Relaxed surfaces of BaZn2Sb2 (Pnma)

Miller indices refer to the conventional cell with roughly a = 10.4 Å, b = 4.4 Å, c = 11.5 Å. A slab's termination, or an adsorbate's site, needn't be the most stable one. Unless it was free, the lattice is the bulk crystal's, which may come from another functional.

A (101) slab (8 Ba, 16 Sb and 16 Zn atoms), relaxed in r2SCAN+rVV10:
40
Lattice="4.4936 0 0 0 15.6453 0 0 0 32.4316" pbc="T T F"
Sb 3.37 13.654 9.146
Zn 1.123 14.976 9.256
Ba 1.123 7.594 9.403
Sb 3.37 5.083 9.646
Zn 1.123 3.862 10.081
Sb 1.123 1.425 11.009
Zn 3.37 15.492 11.125
Sb 3.37 9.429 11.196
Ba 1.123 12.362 11.696
Zn 3.37 6.713 11.901
Zn 1.123 8.972 12.711
Ba 3.37 3.378 13.016
Sb 1.123 6.27 13.347
Zn 1.123 0.244 13.508
Sb 3.37 14.433 13.755
Sb 1.123 10.647 14.755
Zn 3.37 12.045 14.875
Sb 1.123 2.13 15.388
Zn 1.123 4.909 15.638
Ba 3.37 8.153 15.656
Zn 3.37 2.171 16.794
Ba 1.123 14.572 16.776
Sb 3.37 4.95 17.044
Zn 1.123 10.68 17.556
Sb 3.37 12.078 17.676
Sb 1.123 8.292 18.677
Zn 3.37 6.836 18.923
Sb 3.37 0.81 19.084
Ba 1.123 3.702 19.415
Zn 3.37 13.753 19.721
Zn 1.123 0.367 20.531
Ba 3.37 10.363 20.735
Sb 1.123 13.296 21.236
Zn 1.123 7.233 21.306
Sb 3.37 5.654 21.423
Zn 3.37 3.218 22.351
Sb 1.123 1.997 22.785
Ba 3.37 15.131 23.028
Zn 3.37 7.749 23.176
Sb 1.123 9.071 23.285

A (001) slab (4 Ba, 8 Sb and 8 Zn atoms), relaxed in r2SCAN+rVV10:
20
Lattice="4.4936 0 0 0 10.5246 0 0 0 26.5245" pbc="T T F"
Sb 1.123 3.725 7.786
Zn 1.123 1.184 8.394
Zn 3.37 4.181 8.968
Sb 3.37 10.479 9.144
Ba 1.123 7.739 9.55
Sb 3.37 5.482 11.345
Ba 1.123 2.6 11.368
Zn 3.37 10.027 11.763
Zn 1.123 6.259 12.686
Sb 1.123 8.965 12.774
Sb 3.37 1.559 13.75
Zn 3.37 4.266 13.839
Zn 1.123 0.498 14.762
Sb 1.123 5.042 15.179
Ba 3.37 7.924 15.156
Ba 3.37 2.785 16.975
Sb 1.123 0.046 17.381
Zn 1.123 6.343 17.556
Zn 3.37 9.341 18.131
Sb 3.37 6.8 18.739

A (102) slab (12 Ba, 24 Sb and 24 Zn atoms), relaxed in r2SCAN+rVV10:
60
Lattice="4.4936 0 0 0 24.0225 0 0 0 32.1299" pbc="T T F"
Ba 1.123 20.883 8.433
Ba 1.123 2.048 9.143
Sb 3.37 18.597 9.391
Sb 3.37 23.279 9.406
Zn 1.123 5.851 9.721
Sb 3.37 4.541 9.817
Zn 1.123 17.568 10.219
Zn 1.123 10.89 10.26
Sb 1.123 8.296 10.505
Zn 3.37 20.871 10.992
Sb 3.37 11.762 11.124
Zn 1.123 23.348 11.061
Zn 3.37 8.863 11.814
Sb 1.123 15.55 11.828
Zn 3.37 3.035 12.032
Zn 3.37 14.213 12.008
Sb 1.123 1.617 12.422
Sb 1.123 21.023 12.459
Ba 3.37 18.079 13.11
Ba 1.123 6.062 13.171
Ba 1.123 11.503 13.939
Ba 3.37 23.638 14.135
Sb 3.37 8.538 14.526
Zn 1.123 15.406 14.527
Sb 3.37 3.919 14.685
Zn 1.123 2.544 15.072
Zn 1.123 20.478 15.074
Sb 3.37 14.069 15.161
Sb 1.123 17.795 15.764
Zn 3.37 6.217 16.079
Zn 1.123 8.583 16.051
Sb 3.37 21.028 16.366
Sb 1.123 0.731 16.969
Zn 3.37 12.256 17.058
Zn 3.37 18.345 17.056
Sb 1.123 10.881 17.445
Sb 1.123 6.263 17.604
Zn 3.37 23.417 17.603
Ba 1.123 15.185 17.995
Ba 3.37 3.298 18.19
Ba 3.37 8.738 18.959
Ba 1.123 20.744 19.02
Sb 3.37 13.183 19.708
Sb 3.37 17.8 19.671
Zn 1.123 0.588 20.122
Zn 1.123 11.765 20.098
Zn 1.123 5.938 20.316
Sb 3.37 23.273 20.302
Sb 1.123 3.039 21.006
Zn 3.37 15.475 21.069
Zn 1.123 17.952 21.138
Sb 3.37 6.504 21.625
Zn 3.37 3.911 21.87
Zn 3.37 21.255 21.911
Sb 1.123 10.26 22.313
Zn 3.37 8.95 22.409
Sb 1.123 15.544 22.724
Sb 1.123 20.226 22.739
Ba 3.37 12.752 22.987
Ba 3.37 17.94 23.697

A (201) slab (12 Ba, 24 Sb and 24 Zn atoms), relaxed in r2SCAN+rVV10 with the first 26 atoms held:
60
Lattice="4.4936 0 0 0 25.4323 0 0 0 29.9138" pbc="T T F"
Sb 1.123 1.279 12.156
Zn 1.123 4.022 12.32
Ba 1.123 7.557 12.433
Zn 1.123 14.771 12.691
Sb 1.123 22.213 12.752
Zn 3.37 10.623 12.853
Sb 1.123 12.134 13.002
Ba 1.123 18.754 13.123
Sb 3.37 16.074 13.234
Zn 1.123 24.743 13.938
Zn 3.37 21.766 14.091
Sb 1.123 5.003 14.795
Ba 3.37 2.323 14.906
Sb 3.37 8.943 15.027
Zn 1.123 10.454 15.176
Zn 3.37 6.305 15.338
Sb 3.37 24.296 15.277
Ba 3.37 13.52 15.596
Zn 3.37 17.055 15.709
Sb 3.37 19.798 15.873
Sb 1.123 16.173 16.946
Zn 1.123 18.916 17.11
Ba 1.123 22.451 17.223
Zn 1.123 4.233 17.481
Sb 1.123 11.675 17.543
Zn 3.37 0.084 17.643
Sb 1.123 6.993 7.473
Sb 1.123 22.674 8.165
Sb 3.37 1.19 8.289
Zn 1.123 25.287 8.268
Zn 3.37 21.365 8.543
Ba 1.123 3.787 8.598
Zn 3.37 6.699 8.92
Zn 1.123 8.838 9.219
Sb 1.123 15.481 9.932
Zn 3.37 16.794 10.27
Sb 3.37 19.424 10.295
Sb 3.37 9.524 10.408
Ba 3.37 13.049 10.372
Zn 1.123 20.927 10.38
Zn 3.37 2.111 10.837
Ba 3.37 24.067 10.895
Sb 3.37 4.934 11.096
Ba 1.123 8.148 17.781
Sb 1.123 1.616 17.924
Sb 3.37 5.523 18.034
Zn 1.123 14.246 18.816
Zn 3.37 11.383 18.887
Ba 3.37 17.256 19.401
Zn 1.123 25.064 19.668
Sb 1.123 19.863 19.751
Zn 3.37 21.173 19.872
Sb 3.37 23.834 19.996
Ba 3.37 3.022 20.3
Sb 3.37 13.916 20.299
Zn 3.37 6.292 20.614
Sb 3.37 9.212 20.712
Zn 1.123 7.918 21.385
Ba 1.123 11.701 21.447
Sb 1.123 5.416 21.903

A (100) slab (4 Ba, 8 Sb and 8 Zn atoms), relaxed in r2SCAN+rVV10:
20
Lattice="4.4936 0 0 0 11.5762 0 0 0 26.2393" pbc="T T F"
Ba 3.37 1.968 8.471
Sb 1.123 11.104 8.525
Zn 3.37 10.046 9.391
Zn 3.37 5.342 9.915
Sb 1.123 3.958 10.22
Sb 3.37 7.786 10.699
Zn 1.123 1.086 10.827
Zn 1.123 6.568 11.561
Sb 3.37 0.461 12.033
Ba 1.123 9.568 12.955
Ba 3.37 3.78 13.285
Sb 1.123 6.25 14.206
Zn 3.37 0.78 14.678
Zn 3.37 6.874 15.412
Sb 1.123 1.998 15.541
Sb 3.37 9.746 16.019
Zn 1.123 11.13 16.325
Zn 1.123 4.258 16.848
Sb 3.37 5.316 17.714
Ba 1.123 7.756 17.768

A (010) slab (12 Ba, 24 Sb and 24 Zn atoms), relaxed in r2SCAN+rVV10:
60
Lattice="10.5246 0 0 0 11.5762 0 0 0 27.0341" pbc="T T F"
Sb 1.271 6.343 7.666
Sb 6.533 11.021 7.666
Sb 0.305 1.68 7.85
Sb 5.567 4.108 7.85
Ba 7.903 7.796 8.012
Ba 2.64 9.568 8.012
Zn 3.825 6.018 8.077
Zn 9.088 11.346 8.077
Zn 5.02 1.577 8.164
Zn 10.282 4.211 8.164
Sb 4.958 7.638 10.001
Sb 10.22 9.726 10.001
Ba 7.845 2.121 10.143
Ba 2.582 3.667 10.143
Zn 0.525 7.151 10.087
Zn 5.787 10.213 10.087
Sb 3.651 0.436 10.168
Zn 0.934 0.625 10.211
Zn 6.197 5.163 10.211
Sb 8.914 5.353 10.168
Sb 1.577 6.23 12.347
Zn 4.239 6.342 12.297
Zn 9.501 11.023 12.297
Sb 6.839 11.135 12.347
Zn 4.72 1.366 12.421
Zn 9.983 4.423 12.421
Ba 7.949 7.835 12.408
Ba 2.687 9.529 12.408
Sb 0.233 1.875 12.497
Sb 5.495 3.913 12.497
Sb 5.029 7.663 14.537
Sb 10.292 9.701 14.537
Ba 7.838 2.047 14.626
Ba 2.576 3.741 14.626
Zn 0.542 7.154 14.614
Zn 5.804 10.211 14.614
Sb 3.686 0.442 14.687
Zn 1.024 0.553 14.737
Zn 6.286 5.235 14.737
Sb 8.948 5.346 14.687
Zn 4.328 6.413 16.823
Zn 9.59 10.951 16.823
Zn 4.737 1.363 16.947
Zn 10 4.425 16.947
Sb 1.611 6.224 16.866
Ba 7.942 7.909 16.891
Ba 2.68 9.455 16.891
Sb 6.873 11.141 16.866
Sb 0.304 1.85 17.033
Sb 5.567 3.938 17.033
Zn 0.243 7.366 18.87
Zn 5.505 9.999 18.87
Zn 1.437 0.23 18.957
Ba 7.884 2.008 19.022
Ba 2.622 3.78 19.022
Zn 6.699 5.558 18.957
Sb 4.957 7.468 19.184
Sb 10.22 9.896 19.184
Sb 3.991 0.555 19.368
Sb 9.254 5.233 19.368

A (012) slab (12 Ba, 24 Sb and 24 Zn atoms), relaxed in r2SCAN+rVV10:
60
Lattice="10.5246 0 0 0 14.6554 0 0 0 27.4719" pbc="T T F"
Sb 8.993 8.927 7.864
Ba 7.822 12.142 8.2
Zn 6.493 8.766 8.652
Sb 5.463 6.373 9.023
Zn 0.126 10.232 9.453
Sb 5.009 10.812 9.491
Zn 9.895 7.292 9.624
Sb 6.729 0.353 9.754
Ba 7.726 3.713 9.855
Zn 9.278 0.307 10.274
Sb 1.71 8.343 10.319
Zn 4.418 8.378 10.509
Ba 2.654 5.11 10.714
Sb 10.266 12.513 10.732
Sb 0.314 2.235 11.131
Zn 5.796 12.792 11.078
Zn 5.049 1.623 11.334
Zn 6.279 6.288 11.565
Ba 7.843 9.604 11.66
Sb 8.95 6.236 11.793
Sb 3.69 14.248 12.144
Zn 1.038 14.486 12.151
Ba 2.718 10.97 12.277
Sb 5.577 3.811 12.638
Zn 0.608 7.748 12.692
Zn 9.983 4.019 12.907
Sb 5.015 8.102 13.194
Zn 9.486 12.151 13.324
Ba 7.899 0.936 13.408
Sb 6.828 12.287 13.528
Sb 1.565 5.562 13.944
Ba 2.636 2.258 14.064
Zn 4.224 5.699 14.147
Sb 10.277 9.748 14.278
Zn 4.721 13.831 14.565
Zn 5.87 10.101 14.78
Sb 0.315 14.038 14.834
Ba 7.98 6.88 15.195
Zn 6.3 3.364 15.321
Sb 8.952 3.602 15.327
Sb 3.688 11.613 15.679
Ba 2.581 8.245 15.812
Zn 1.017 11.562 15.906
Zn 10.311 1.571 16.138
Sb 5.576 0.959 16.341
Zn 0.534 5.057 16.393
Sb 5.004 5.336 16.74
Ba 7.917 12.739 16.758
Zn 9.68 9.471 16.962
Zn 4.016 2.887 17.197
Sb 6.973 9.506 17.153
Ba 2.463 14.136 17.617
Sb 1.466 2.841 17.718
Zn 4.632 10.557 17.848
Sb 10.272 7.038 17.981
Zn 5.389 7.617 18.019
Sb 0.2 11.476 18.449
Zn 1.23 9.084 18.82
Ba 2.559 5.708 19.272
Sb 3.731 8.922 19.607

A (011) slab (12 Ba, 24 Sb and 24 Zn atoms), relaxed in r2SCAN+rVV10:
60
Lattice="10.5246 0 0 0 12.4178 0 0 0 28.9712" pbc="T T F"
Ba 7.915 3.078 8.279
Ba 7.872 9.287 8.279
Sb 9.092 6.159 8.877
Sb 6.695 12.368 8.877
Zn 9.233 0.072 9.508
Zn 6.554 6.281 9.508
Sb 0.279 2.117 9.824
Sb 4.983 8.326 9.824
Zn 5.046 1.627 10.05
Zn 0.216 7.836 10.05
Sb 5.546 4.095 10.642
Sb 10.241 10.304 10.642
Zn 10.008 4.46 10.841
Zn 5.778 10.669 10.841
Sb 1.583 6.158 11.442
Sb 3.679 12.367 11.442
Zn 1.018 0.161 11.5
Zn 4.245 6.37 11.5
Ba 7.868 1.524 12.296
Ba 7.919 7.732 12.296
Ba 2.594 3.077 12.555
Ba 2.668 9.286 12.555
Zn 6.313 4.483 13.267
Sb 8.968 4.608 13.32
Zn 9.474 10.692 13.267
Sb 6.819 10.817 13.32
Zn 4.696 0.099 13.9
Zn 0.567 6.308 13.9
Sb 0.264 0.507 14.105
Sb 4.998 6.716 14.105
Sb 5.526 2.45 14.866
Sb 10.261 8.658 14.866
Zn 9.958 2.858 15.072
Zn 5.829 9.067 15.072
Sb 1.557 4.558 15.651
Zn 4.212 4.682 15.704
Sb 3.705 10.767 15.651
Zn 1.05 10.891 15.704
Ba 7.93 6.088 16.417
Ba 7.857 12.297 16.417
Ba 2.606 1.433 16.675
Ba 2.656 7.642 16.675
Zn 6.28 2.795 17.471
Sb 8.941 3.007 17.53
Zn 9.507 9.004 17.471
Sb 6.846 9.216 17.53
Zn 0.516 4.706 18.13
Zn 4.746 10.914 18.13
Sb 4.979 5.07 18.329
Sb 0.283 11.279 18.329
Zn 10.309 1.329 18.921
Zn 5.478 7.538 18.921
Sb 5.542 0.839 19.147
Sb 10.245 7.048 19.147
Zn 3.971 2.885 19.463
Zn 1.292 9.094 19.463
Sb 1.433 3.006 20.094
Sb 3.83 9.215 20.094
Ba 2.609 6.087 20.692
Ba 2.653 12.296 20.692

A (111) slab (12 Ba, 24 Sb and 24 Zn atoms), relaxed in r2SCAN+rVV10 with the first 24 atoms held:
60
Lattice="11.4438 0 0 1.7645 12.2918 0 0 0 28.0857" pbc="T T F"
Sb 2.446 3.465 11.85
Zn 3.591 9.117 11.792
Sb 2.847 11.605 12.344
Zn 1.703 5.954 12.401
Ba 10.308 3.335 12.774
Ba 11.269 9.469 12.805
Zn 6.543 2.42 13.334
Zn 8.868 6.528 13.261
Sb 8.498 0.432 13.511
Zn 2.264 1.432 13.636
Sb 7.687 8.985 13.602
Sb 3.659 7.38 13.797
Sb 11.314 6.301 14.288
Sb 7.286 4.696 14.483
Zn 12.709 12.249 14.45
Sb 4.71 0.957 14.575
Zn 6.105 7.153 14.825
Zn 8.43 11.261 14.752
Ba 3.704 4.212 15.281
Ba 4.665 10.346 15.312
Sb 0.682 2.076 15.742
Zn 1.826 7.727 15.684
Sb 12.527 10.216 16.236
Zn 11.382 4.565 16.294
Sb 2.602 0.934 8.27
Zn 5.288 10.911 8.616
Ba 12.036 4.614 9.121
Ba 1.592 10.84 9.095
Sb 10.18 1.788 9.453
Sb 9.501 10.343 9.566
Zn 8.457 3.683 9.847
Zn 10.684 8.047 9.835
Sb 5.384 8.7 9.79
Zn 3.951 2.382 9.932
Sb 1.748 7.582 10.276
Sb 9.015 6.102 10.542
Zn 1.17 1.353 10.564
Sb 6.433 2.289 10.64
Zn 8.437 0.293 10.823
Zn 7.857 8.618 10.814
Ba 5.542 5.629 11.383
Ba 6.655 11.651 11.534
Ba 8.318 2.031 16.552
Ba 9.43 8.052 16.703
Zn 4.771 1.097 17.262
Zn 7.116 5.064 17.272
Sb 8.539 11.392 17.446
Zn 0.594 0.037 17.522
Sb 5.958 7.579 17.543
Sb 1.781 6.1 17.81
Zn 6.516 9.998 18.238
Zn 11.022 11.299 18.153
Sb 9.589 4.982 18.296
Zn 4.289 5.634 18.251
Sb 5.472 3.338 18.519
Sb 4.793 11.893 18.632
Ba 1.937 2.842 18.99
Ba 2.937 9.067 18.965
Zn 9.685 2.77 19.47
Sb 10.606 0.456 19.815
